Relaxed structures from a DFT study of randomly placed interstitial N atoms in IrAl (Pm-3m); 2.8 per 100 lattice sites, begun on the site that a learned potential chose

They can include metastable forms, forms that only their symmetry keeps from distorting, and reference structures, such as a clean host or a free molecule. Many lattices were held, and may come from another functional. Learned potentials proposed many of the starting structures, and made any amorphous part.

A periodic cell (106 Al, 106 Ir and 6 N atoms), relaxed in PBEsol with the lattice free:
218
Lattice="0 -11.8911 6.0272 3.0565 -5.9428 -12.0489 15.2617 2.9696 3.0077" pbc="T T T"
Al 4.57 -7.406 -10.527
Ir 3.065 -8.931 -9.06
Ir 6.113 -8.897 -9.028
Ir 3.019 -5.952 -8.98
Ir 6.078 -5.941 -8.995
Ir 9.162 -5.937 -8.989
Ir 12.141 -5.971 -8.588
Al 4.583 -13.381 -7.588
Al 16.815 -4.454 -7.564
Al 4.574 -10.396 -7.516
Al 7.634 -10.407 -7.525
Al 10.635 -10.406 -7.521
Al 4.557 -7.478 -7.497
Al 7.626 -7.41 -7.488
Al 4.501 -4.529 -7.48
Al 7.629 -4.466 -7.537
Al 10.606 -7.462 -7.42
Al 13.677 -7.429 -7.389
Al 10.709 -4.446 -7.44
Al 13.788 -4.445 -7.447
Ir 2.924 -14.9 -6.412
N 7.631 -2.944 -6.419
Ir 6.167 -14.857 -6.102
Ir 3.015 -11.935 -6.063
Ir 15.242 -8.924 -6.051
Ir 6.106 -11.914 -6.022
Ir 9.151 -11.916 -6.02
Ir 12.15 -11.885 -6.019
Ir 2.963 -8.95 -6.028
Ir 6.18 -8.943 -6.021
Ir 9.165 -8.941 -5.993
Ir 12.18 -8.937 -5.963
Ir 3.007 -6.013 -5.966
Ir 6.058 -5.961 -5.985
Ir 15.304 -5.965 -6.008
Ir 9.173 -5.921 -5.959
Ir 12.356 -2.958 -5.973
Ir 15.316 -2.978 -5.994
Ir 2.919 -3.006 -5.896
Ir 5.705 -2.999 -5.934
Ir 9.553 -2.963 -5.923
Ir 12.236 -5.958 -5.845
Al 4.534 -10.496 -4.589
Al 16.739 -10.406 -4.647
Al 7.611 -4.434 -4.57
Al 4.616 -16.391 -4.514
Al 7.637 -16.321 -4.478
N 3.545 -14.872 -4.53
Al 7.629 -13.456 -4.49
Al 10.704 -13.429 -4.526
Al 13.644 -13.386 -4.511
Al 4.612 -13.349 -4.508
Al 7.686 -10.469 -4.525
Al 10.691 -10.422 -4.495
Al 13.741 -10.422 -4.524
Al 4.576 -7.497 -4.512
Al 16.788 -7.465 -4.547
Al 7.687 -7.411 -4.526
Al 10.705 -7.433 -4.46
Al 13.755 -7.449 -4.476
Al 1.508 -4.479 -4.458
Al 13.78 -4.47 -4.486
Al 16.78 -4.487 -4.509
Al 13.774 -1.473 -4.492
Al 10.799 -1.448 -4.485
Al 4.49 -4.534 -4.444
Al 10.777 -4.477 -4.432
Al 16.716 -1.527 -4.403
N 4.585 -9.051 -3.416
Ir 15.262 -11.92 -3.05
Ir 6.085 -2.99 -3.05
Ir 9.158 -2.991 -3.058
Ir 9.283 -14.898 -3.022
Ir 15.22 -14.86 -3.011
Ir 2.954 -11.909 -2.981
Ir 6.141 -11.913 -3.004
Ir 9.203 -11.939 -3.028
Ir 12.223 -11.888 -3.018
Ir 2.655 -8.956 -2.96
Ir 15.261 -8.952 -3.019
Ir 6.514 -8.948 -2.953
Ir 9.292 -8.933 -2.995
Ir 12.256 -8.93 -2.987
Ir 3.048 -6.008 -2.982
Ir 6.144 -5.978 -3.009
Ir 15.231 -5.964 -2.996
Ir 9.18 -5.933 -2.996
Ir 12.255 -2.964 -2.984
Ir 15.225 -2.987 -2.97
Ir 6.035 -14.889 -2.935
Ir 12.242 -14.885 -2.942
Ir 12.227 -5.942 -2.934
Ir 3.09 -2.974 -2.946
Ir 2.901 -14.887 -2.656
Al 7.661 -13.384 -1.572
Al 4.578 -10.358 -1.642
Al 4.62 -7.46 -1.555
Al 7.555 -1.547 -1.637
Al 10.67 -1.514 -1.591
Al 10.773 -13.374 -1.513
Al 13.787 -13.372 -1.493
Al 16.837 -13.379 -1.527
Al 4.515 -13.341 -1.506
Al 7.725 -10.478 -1.469
Al 16.827 -10.478 -1.524
Al 1.408 -10.437 -1.462
Al 10.722 -10.416 -1.506
Al 13.771 -10.435 -1.515
Al 16.712 -7.493 -1.525
Al 1.496 -7.438 -1.47
Al 7.716 -7.407 -1.483
Al 10.707 -7.425 -1.489
Al 13.72 -7.439 -1.475
Al 4.612 -4.473 -1.509
Al 16.7 -4.47 -1.494
Al 1.612 -4.441 -1.491
Al 7.623 -4.443 -1.532
Al 10.664 -4.442 -1.493
Al 1.604 -1.485 -1.46
Al 4.606 -1.471 -1.505
Al 13.696 -4.432 -1.431
Al 13.719 -1.477 -1.418
Ir 9.032 -0.051 -0.452
Ir 9.23 -11.933 -0.051
Ir 3.092 -8.923 -0.055
Ir 6.143 -8.925 -0.054
Ir 3.037 -11.861 -0.015
Ir 6.059 -11.915 -0.036
Ir 12.261 -11.874 -0.001
Ir 15.264 -11.9 0.018
Ir 9.191 -8.92 -0.01
Ir 12.211 -8.922 0.006
Ir 15.213 -8.947 0.007
Ir 3.182 -5.948 0.003
Ir 6.144 -5.937 -0.012
Ir 9.143 -5.938 0.005
Ir 12.146 -5.927 0.038
Ir 15.116 -5.945 0.026
Ir 6.103 -2.959 0.003
Ir 12.079 -2.955 0.02
Ir 15.296 -2.968 0.032
Ir 3.115 -2.947 0.028
Ir 9.088 -2.943 -0.036
Ir 3.078 0.022 0.025
Ir 6.107 -0.002 -0.012
Ir 12.085 -0.005 -0.047
Ir 15.349 0.004 0.044
Al 7.612 -13.441 1.368
Al 4.602 -10.39 1.446
Al 7.627 -10.438 1.419
Al 13.69 -1.393 1.44
Al 1.576 -13.386 1.515
Al 4.497 -13.352 1.532
Al 10.693 -10.416 1.48
Al 13.733 -10.393 1.54
Al 1.584 -10.347 1.453
Al 1.603 -7.466 1.517
Al 4.612 -7.439 1.459
Al 7.614 -7.434 1.466
Al 10.668 -7.428 1.504
Al 13.686 -7.423 1.54
Al 4.599 -4.45 1.509
Al 7.601 -4.424 1.502
Al 10.556 -4.439 1.503
Al 13.67 -4.423 1.52
Al 4.589 -1.446 1.532
Al 7.628 -1.435 1.512
Al 10.526 -1.392 1.492
N 9.26 0.132 1.501
Al 7.697 1.429 1.498
Al 10.614 1.469 1.544
Al 16.702 -10.395 1.605
Al 1.626 -4.424 1.551
Al 13.715 1.389 1.6
N 13.702 -2.857 2.605
Ir 9.124 -11.919 2.827
Ir 6.112 -11.9 2.938
Ir 9.109 -8.919 2.933
Ir 3.173 -11.856 3.015
Ir 12.229 -11.874 3.024
Ir 3.116 -8.9 2.967
Ir 6.104 -8.914 2.954
Ir 12.169 -8.919 3.019
Ir 9.078 -5.953 2.999
Ir 0.009 -5.934 2.976
Ir 3.085 -5.942 3.028
Ir 6.091 -5.947 3.005
Ir 12.115 -5.907 3.017
Ir 15.23 -5.916 2.993
Ir 6.05 -2.96 3.031
Ir 15.345 -0.017 3.024
Ir 15.195 -11.886 3.095
Ir 15.217 -8.918 3.067
Ir 15.63 -2.95 3.087
Ir 8.983 -2.939 3.062
Ir 11.768 -2.937 3.067
Ir 12.138 -0.013 3.066
Al 7.552 -10.39 4.404
Al 10.587 -10.428 4.389
Al 13.736 -1.537 4.41
Al 1.612 -10.365 4.493
Al 4.619 -10.406 4.506
Al 4.602 -7.444 4.511
Al 7.584 -7.447 4.497
Al 10.558 -7.411 4.458
Al 13.679 -7.411 4.485
Al 10.564 -4.48 4.546
Al 13.701 -4.439 4.467
Al 13.712 -10.362 4.657
Ir 9.004 -8.952 5.934
Ir 15.25 -5.964 5.878
Ir 0.037 -11.87 5.992
Ir 6.099 -8.939 6.008
Ir 11.767 -8.917 5.955
Ir 15.655 -8.89 5.991
Ir 12.127 -5.981 5.983
N 13.714 -9.214 6.272
Al 13.667 -7.57 7.386

A periodic cell (106 Al, 106 Ir and 6 N atoms), relaxed in PBEsol with the lattice free:
218
Lattice="-3.0078 12.0495 6.0881 2.9857 -6.0084 12.1323 14.956 2.9969 -0.0107" pbc="T T T"
Ir 14.932 3.054 0.021
Al 1.484 1.553 1.549
Al 13.447 4.552 1.528
Al 4.467 1.542 1.565
Al 10.493 1.63 1.623
Al 7.461 4.539 1.57
Al 10.455 4.557 1.557
Al 7.417 1.594 1.658
Ir -0.015 3.047 3.033
Ir 14.94 3.051 3.028
Ir 5.95 6.007 3.039
Ir -0.013 6.054 3.009
Ir 2.966 6.065 3.017
Ir 5.946 0.039 3.076
Ir 2.968 0.084 3.077
Ir 5.949 3.035 3.104
Ir 8.96 3.042 3.122
Ir 2.966 3.059 3.065
Ir 11.963 3.064 3.072
Ir 8.962 6.023 3.073
Ir 11.968 6.04 3.06
Al 1.491 -1.47 4.54
Al 13.466 1.52 4.49
Al 7.429 7.498 4.503
Al 10.488 7.496 4.536
Al -1.516 7.581 4.54
Al 1.489 7.593 4.513
Al 4.482 7.558 4.521
Al 4.448 -1.467 4.554
Al 1.476 1.523 4.566
Al 4.455 1.525 4.586
Al 7.455 1.507 4.609
Al 10.45 1.484 4.56
Al 4.447 4.537 4.565
Al 7.469 4.509 4.59
Al 10.471 4.512 4.59
Al 13.46 4.517 4.561
Al 1.453 4.55 4.556
Al 13.472 7.55 4.558
Al 10.391 10.582 4.559
Ir 12.009 -0.033 5.755
Ir 14.95 0.004 6.013
Ir 14.937 2.962 6.041
Ir 5.965 5.965 6.043
Ir -0.011 6.108 6.025
Ir 2.965 6.062 5.998
Ir 8.984 8.738 6.019
Ir -0.001 9.115 6.045
Ir 2.992 9.104 6.03
Ir 11.966 9.052 6.03
N 8.121 10.539 5.993
Ir 11.931 12.085 6.049
Ir 2.966 -0.001 6.085
Ir 5.931 0.019 6.1
Ir 8.925 -0.042 6.089
Ir -0.008 2.968 6.064
Ir 2.957 3.02 6.072
Ir 5.951 3.002 6.091
Ir 8.968 2.964 6.099
Ir 11.952 2.967 6.067
Ir 8.992 5.922 6.063
Ir 12 6.008 6.064
Ir 5.947 8.921 6.066
Ir 8.956 12.375 6.078
Ir -0.029 12.111 6.208
Ir 3.002 12.096 6.159
Ir 5.923 12.262 6.514
Al 13.427 4.39 7.536
Al 1.461 4.538 7.526
Al 4.472 7.532 7.527
Al 1.502 7.646 7.493
Al -1.541 7.651 7.491
Al 10.404 10.554 7.497
Al 1.461 -1.555 7.595
Al 10.278 -1.598 7.586
Al 4.473 -1.53 7.599
Al 7.402 -1.528 7.612
N 11.95 -0.844 7.622
Al 1.492 1.419 7.554
Al 10.48 1.404 7.576
Al 13.403 1.388 7.581
Al 4.463 1.499 7.592
Al 7.475 1.475 7.597
Al 4.44 4.522 7.57
Al 7.478 4.488 7.567
Al 10.478 4.47 7.572
Al 7.464 7.474 7.578
Al 10.514 7.485 7.562
Al 13.524 7.54 7.558
Al 4.491 10.546 7.613
Al -1.519 10.624 7.586
Al 1.478 10.621 7.59
Al 10.454 13.628 7.599
Al 7.411 10.559 7.711
N 0.065 4.529 8.848
Ir 2.925 6.089 8.916
Ir 5.977 6.006 9.03
Ir 8.988 5.988 9.028
Ir 12.039 5.956 9.042
Ir -0.046 6.495 9.041
Ir 8.974 9.011 8.971
Ir 2.956 9.11 9.041
Ir 12.021 9.082 8.996
Ir 8.972 12.089 9.015
Ir 11.965 12.116 9.037
Ir 2.983 -3.021 9.112
Ir 14.927 -0.065 9.113
Ir 2.98 -0.042 9.103
Ir 5.954 0.006 9.114
Ir 8.955 -0.019 9.144
Ir 14.929 2.829 9.087
Ir 2.95 2.947 9.063
Ir 5.977 3.007 9.08
Ir 8.965 2.978 9.095
Ir 11.939 2.955 9.09
Ir 14.932 5.562 9.106
Ir 5.954 9.015 9.09
Ir -0.027 9.232 9.068
Ir 5.948 -3.027 9.153
Ir 8.927 -3.031 9.165
Ir 5.943 12.059 9.256
Ir 11.942 0.007 9.424
Al 1.382 4.49 10.407
Al 10.607 7.452 10.432
Al 10.561 10.591 10.434
Al 4.452 4.501 10.495
Al 4.385 7.52 10.47
Al 13.556 7.529 10.479
Al 4.47 -1.498 10.627
Al 7.455 -1.502 10.639
Al 16.429 -1.491 10.609
Al 4.459 1.513 10.606
Al 7.456 1.509 10.611
Al 16.431 1.47 10.611
Al 13.436 4.413 10.645
Al 7.482 4.539 10.578
Al 10.482 4.504 10.57
Al 7.492 7.547 10.581
Al 1.437 7.674 10.559
Al 4.374 10.582 10.612
Al 13.45 10.644 10.609
Al 4.433 -4.449 10.703
Al 10.428 -1.543 10.699
Al 13.457 -1.519 10.693
Al 1.504 1.427 10.652
Al 10.43 1.513 10.668
Al 13.464 1.494 10.675
Al 7.44 10.438 10.669
Ir 2.86 6.003 11.687
Ir 9.396 8.995 11.795
Ir 9.037 6.053 11.938
Ir 5.924 6.052 11.975
Ir 5.562 9 12.026
Ir 12.12 9.018 12.008
Ir 2.978 0.001 12.139
Ir 5.95 0.032 12.136
Ir 2.963 3.045 12.066
Ir 5.954 3.032 12.092
Ir 8.948 3.008 12.103
Ir 11.948 3.02 12.141
Ir 12.034 6.026 12.058
Ir 14.976 6.02 12.088
Ir 0.038 6.052 12.068
Ir 2.824 9.037 12.116
Ir 2.97 -2.97 12.157
Ir 5.962 -2.957 12.179
Ir 8.948 -2.987 12.215
Ir 14.953 -2.881 12.168
Ir 8.933 0.006 12.161
Ir 14.95 0.046 12.175
Ir 14.949 3.005 12.168
Ir -0.06 9.071 12.168
Ir 11.935 -2.938 12.261
Ir 11.938 0.051 12.25
N 7.523 9.076 12.418
Al 7.435 4.592 13.521
Al 10.532 7.605 13.528
Al 7.439 1.539 13.632
Al 1.498 1.575 13.65
Al 4.442 1.579 13.634
Al 4.499 4.55 13.604
Al 1.538 4.601 13.619
Al 10.49 4.554 13.55
Al 13.458 4.557 13.648
N 3.293 6.001 13.624
Al 7.387 7.589 13.553
Al 13.513 7.571 13.599
Al 10.605 10.425 13.57
Al 13.464 10.508 13.636
Al 4.468 -1.462 13.665
Al 7.448 -1.474 13.673
Al 10.44 1.522 13.67
Al 13.441 1.53 13.686
Al 16.432 1.54 13.672
Al 1.503 7.501 13.653
Al 4.422 7.523 13.679
Ir 8.97 6.153 14.709
Ir 8.942 3.039 15.083
Ir 5.975 3.085 15.136
Ir 11.962 6.092 15.105
Ir 11.949 3.033 15.155
Ir 2.972 3.094 15.184
Ir 14.939 3.052 15.173
Ir -0.008 6.06 15.204
Ir 6.005 6.068 15.176
Ir 14.96 6.063 15.161
Ir 11.941 9.04 15.179
Ir 8.958 9.032 15.329
Ir 2.885 6.071 15.567
Al 10.359 4.602 16.451
Al 4.524 4.598 16.721
Al 7.516 4.569 16.689
N 8.931 5.865 16.691
Al 7.513 7.505 16.729
Al 10.365 7.525 16.678
Al 13.437 7.593 16.662
Al 1.422 4.547 16.76
Al 4.495 7.554 16.783

A periodic cell (106 Al, 106 Ir and 6 N atoms), relaxed in PBEsol with the lattice free:
218
Lattice="-0.0143 -6.0149 11.9943 -9.0876 9.0226 6.0079 -12.1248 -9.0384 -2.9924" pbc="T T T"
Al -13.624 -7.531 -1.517
Al -10.645 -7.462 -1.504
Ir -15.151 -6.018 0.002
Ir -12.127 -5.998 -0.008
Ir -9.094 -6.026 0.04
Ir -9.113 -2.993 -0.037
Ir -6.166 -3.021 -0.004
Ir -12.139 -8.968 0.05
Al -10.556 -1.477 1.435
Al -1.502 -1.434 1.446
Al -13.649 -7.501 1.51
Al -16.724 -4.527 1.495
Al -10.575 -4.525 1.478
Al -7.587 -4.513 1.494
Al -4.606 -4.542 1.495
Al -13.625 -1.546 1.523
Al -7.581 -1.505 1.474
Al -4.589 -1.489 1.501
Al -4.544 1.516 1.5
Al -10.64 -7.497 1.572
Al -13.613 -4.468 1.561
Ir -12.151 -9.052 3.028
Ir -15.172 -6.007 2.99
Ir -12.109 -6.049 2.995
Ir -9.083 -6.013 3.025
Ir -6.043 -6.013 3.012
Ir -15.393 -3.021 2.967
Ir -11.78 -2.971 2.952
Ir -8.974 -3.007 2.972
Ir -6.026 -3.015 3
Ir -3.015 -2.981 2.976
Ir -18.172 -2.947 2.964
Ir -15.183 0.003 2.962
Ir -12.093 -0.004 2.969
Ir -9.061 0.002 2.965
Ir -6.059 -0.001 2.983
Ir -3.049 0.019 2.984
Ir -9.077 3.005 2.967
Ir -6.071 3 2.982
Ir -9.099 -9.023 3.164
N -13.583 -3.036 3.845
Al -13.739 -7.606 4.438
Al -13.661 -10.57 4.488
Al -10.627 -10.539 4.526
Al -7.549 -7.518 4.533
Al -16.744 -4.517 4.49
Al -10.547 -4.541 4.531
Al -7.53 -4.517 4.503
Al -4.495 -4.506 4.478
Al -10.528 -1.471 4.499
Al -7.539 -1.526 4.478
Al -4.528 -1.511 4.465
Al -1.513 -1.488 4.479
Al -16.749 -1.439 4.49
Al -13.696 -1.318 4.525
N -18.401 0.209 4.498
Al -7.554 1.45 4.461
Al -16.781 1.455 4.486
Al -13.666 1.503 4.479
Al -10.631 1.458 4.458
Al -4.542 1.513 4.483
Al -10.59 4.404 4.45
Al -13.695 4.472 4.491
Al -7.593 4.531 4.54
Al -10.597 -7.526 4.566
Al -13.543 -4.7 4.619
Al -19.593 -1.315 4.587
N -10.592 6.034 5.322
N -11.922 -4.542 5.853
Ir -9.1 2.705 5.923
Ir -12.148 -12.079 5.98
Ir -12.188 -9.184 5.999
Ir -15.224 -9.079 5.977
Ir -9.063 -9.04 6.045
Ir -12.364 -6.483 6.028
Ir -15.259 -6.013 5.985
Ir -8.913 -6.038 5.987
Ir -5.947 -6.02 5.99
Ir -18.221 -2.96 6.045
Ir -15.287 -2.985 6.028
Ir -8.998 -3.028 5.982
Ir -5.976 -3.019 5.984
Ir -2.999 -3.014 5.98
Ir -9.05 -0.089 5.972
Ir -15.234 0.033 6.018
Ir -6.029 -0.034 5.974
Ir -3.049 -0.02 5.968
Ir -12.137 0.125 5.995
Ir -15.205 2.986 5.991
Ir -12.157 3.028 5.981
Ir -6.087 2.96 5.966
Ir -12.445 5.999 6.029
Ir -8.764 6.438 6.008
Ir -12.172 -2.58 6.094
Ir -18.143 0 6.447
N -9.052 4.566 6.623
Al -10.664 -4.344 7.321
Al -10.623 -7.656 7.444
Al -13.693 -4.478 7.431
Al -13.666 -10.566 7.497
Al -10.626 -10.534 7.496
Al -13.811 -7.645 7.538
Al -16.727 -7.537 7.475
Al -7.503 -7.549 7.486
Al -4.514 -7.532 7.484
Al -16.722 -4.517 7.477
Al -7.492 -4.495 7.456
Al -4.503 -4.521 7.482
Al -1.519 -4.519 7.471
Al -10.564 -1.477 7.515
Al -7.557 -1.536 7.475
Al -4.542 -1.525 7.474
Al -13.726 -1.429 7.523
Al -7.564 1.447 7.475
Al -13.649 1.522 7.485
Al -10.632 1.477 7.481
Al -4.569 1.506 7.471
Al -10.696 4.543 7.494
Al -7.456 4.587 7.528
Al -19.741 -1.512 7.586
Al -16.65 -1.534 7.602
Al -16.641 1.546 7.603
N -10.629 -5.96 8.193
Ir -12.109 -14.903 8.91
Ir -9.095 -12.031 8.931
Ir -18.246 -6.03 8.915
Ir -12.137 -11.996 8.984
Ir -15.226 -9.078 8.989
Ir -12.167 -9.035 8.991
Ir -9.097 -9.002 8.997
Ir -6.086 -9.045 8.989
Ir -12.474 -6.057 8.988
Ir -15.286 -6.03 8.985
Ir -8.79 -5.999 8.985
Ir -5.962 -6.015 8.993
Ir -3.013 -6.018 8.979
Ir -18.208 -3.023 9.012
Ir -15.169 -3.008 9.027
Ir -12.18 -3.012 8.995
Ir -9.074 -3.044 8.974
Ir -6.04 -3.011 8.985
Ir -3.039 -3.021 8.988
Ir -15.139 0.017 9.043
Ir -12.126 0.015 8.992
Ir -9.093 -0.035 8.968
Ir -6.082 -0.025 8.971
Ir -9.119 2.92 8.979
Ir -12.119 3.015 8.983
Ir -6.124 2.987 8.953
Ir -9.08 6.147 9.011
Al -16.706 -7.541 10.445
Al -10.637 -7.497 10.44
Al -10.645 -4.564 10.393
Al -10.564 4.532 10.438
Al -7.63 4.518 10.443
Al -13.646 -10.534 10.499
Al -10.607 -10.525 10.476
Al -7.634 -10.546 10.483
Al -13.702 -7.565 10.509
Al -7.563 -7.531 10.496
Al -4.59 -7.502 10.48
Al -19.716 -4.523 10.453
Al -16.688 -4.514 10.454
Al -13.672 -4.512 10.5
Al -7.541 -4.497 10.493
Al -4.538 -4.516 10.491
Al -1.534 -4.493 10.492
Al -16.667 -1.509 10.524
Al -13.618 -1.51 10.496
Al -10.617 -1.54 10.455
Al -7.598 -1.526 10.465
Al -4.569 -1.524 10.48
Al -13.597 1.504 10.502
Al -10.6 1.494 10.473
Al -7.608 1.492 10.464
Ir -18.183 -6.011 11.813
Ir -9.111 -0.018 11.932
Ir -6.093 -0.026 11.95
Ir -15.167 -9.051 11.966
Ir -12.145 -9.028 11.964
Ir -15.158 -6.027 11.965
Ir -12.135 -6.021 11.975
Ir -9.105 -5.998 11.955
Ir -6.086 -6 11.997
Ir -3.09 -6.01 11.999
Ir -18.185 -3.002 11.968
Ir -15.141 -3.002 11.989
Ir -12.121 -3.019 11.998
Ir -9.111 -3.019 11.959
Ir -6.071 -3.01 11.984
Ir -3.049 -3.003 11.992
Ir -15.107 -0.014 12.002
Ir -12.095 -0.015 11.968
Ir -12.071 3.001 11.979
Ir -9.11 3.009 11.97
Ir -9.099 6.004 12.012
Al -16.663 -7.565 13.381
Al -19.725 -4.47 13.418
Al -16.627 -4.468 13.39
Al -7.591 1.501 13.419
Al -13.641 -4.537 13.491
Al -10.613 -4.522 13.465
Al -7.597 -4.511 13.468
Al -16.669 -1.502 13.502
Al -13.635 -1.517 13.493
Al -10.605 -1.492 13.501
Al -7.606 -1.518 13.457
Al -4.567 -1.523 13.489
Al -10.605 1.466 13.495
Ir -18.109 -5.981 14.552
Ir -9.009 0.009 14.921
Ir -6.058 -0.023 14.919
Ir -9.1 3.025 14.926
Ir -15.183 -3.022 14.987
Ir -12.144 -3.015 14.98
Ir -12.212 -0.02 14.968
Al -7.516 1.584 16.321
Al -10.581 1.635 16.439
